Relaxed crystal structures

Rh2NiSn (Fm-3m), no spin, relaxed in r2SCAN:
{"group": "Fm-3m", "cell": {"a": 6.129}, "sites": [["Ni", "4a", 0, 0, 0], ["Rh", "8c", 0.25, 0.25, 0.25], ["Sn", "4b", 0.5, 0.5, 0.5]]}

Rh2PdSn (Fm-3m), relaxed in r2SCAN:
{"group": "Fm-3m", "cell": {"a": 6.281}, "sites": [["Pd", "4a", 0, 0, 0], ["Rh", "8c", 0.25, 0.25, 0.25], ["Sn", "4b", 0.5, 0.5, 0.5]]}
